Relaxed point defects in IrGaMg2 (Fm-3m)

Each is one defect in a periodic cell, named by the atoms that it adds and removes. Nearby atoms may have rearranged, and its site needn't be the most stable one. Unless it was free, the lattice is the bulk crystal's, which may come from another functional.

One Mg vacancy (Ga16Ir16Mg31), relaxed in r2SCAN:
63
Lattice="-6.3286 6.3286 -6.3286 6.3286 6.3286 -6.3286 6.3286 -6.3286 -6.3286" pbc="T T T"
Mg 4.908 4.908 -17.292
Ga 3.291 3.291 -15.876
Mg 4.799 4.799 -14.292
Mg 4.585 1.471 -14.078
Mg 1.471 4.585 -14.078
Ga 6.383 3.291 -12.783
Ir 9.331 3.294 -12.787
Ga 3.291 6.383 -12.783
Ir 3.294 9.331 -12.787
Ir 0.117 0.117 -12.54
Ir 3.047 3.047 -12.54
Ir 6.199 6.199 -12.495
Ga 2.613 0.552 -12.105
Ga 0.552 2.613 -12.105
Mg 4.585 -1.421 -11.186
Mg -1.421 4.585 -11.186
Mg 4.998 1.582 -11.075
Mg 7.911 1.582 -11.075
Mg 10.823 1.582 -11.075
Mg 1.582 4.998 -11.075
Mg 1.582 7.911 -11.075
Mg 1.582 10.823 -11.075
Mg 4.585 4.585 -10.963
Ga 0.552 0.552 -10.044
Ga 2.613 2.613 -10.044
Ir 3.047 0.117 -9.61
Ir 0.117 3.047 -9.61
Ga 6.202 6.202 -9.547
Ga 3.291 -3.219 -9.367
Ga 6.383 -0.126 -9.367
Ir 9.331 -0.13 -9.363
Ga -3.219 3.291 -9.367
Ir 6.491 3.294 -9.363
Ga -0.126 6.383 -9.367
Ir 3.294 6.491 -9.363
Ir -0.13 9.331 -9.363
Mg 1.471 -1.421 -8.072
Mg -1.421 1.471 -8.072
Mg 4.585 1.694 -8.072
Mg 1.694 4.585 -8.072
Mg 4.694 4.694 -7.963
Mg 4.799 -1.635 -7.858
Mg 7.911 1.582 -7.911
Mg -1.635 4.799 -7.858
Mg 1.582 7.911 -7.911
Mg 4.908 -4.635 -7.749
Mg 1.582 1.582 -7.659
Mg -4.635 4.908 -7.749
Ir 6.199 0.162 -6.459
Ga 6.202 3.11 -6.455
Ir 0.162 6.199 -6.459
Ga 3.11 6.202 -6.455
Ga 3.291 -0.126 -6.274
Ga -0.126 3.291 -6.274
Ir 3.294 3.294 -6.166
Mg 1.582 -1.582 -4.746
Mg -1.582 1.582 -4.746
Mg 1.582 1.582 -4.746
Mg 4.746 1.582 -4.746
Mg 1.582 4.746 -4.746
Ir 3.294 -0.13 -3.327
Ir -0.13 3.294 -3.327
Mg 1.582 1.582 -1.834
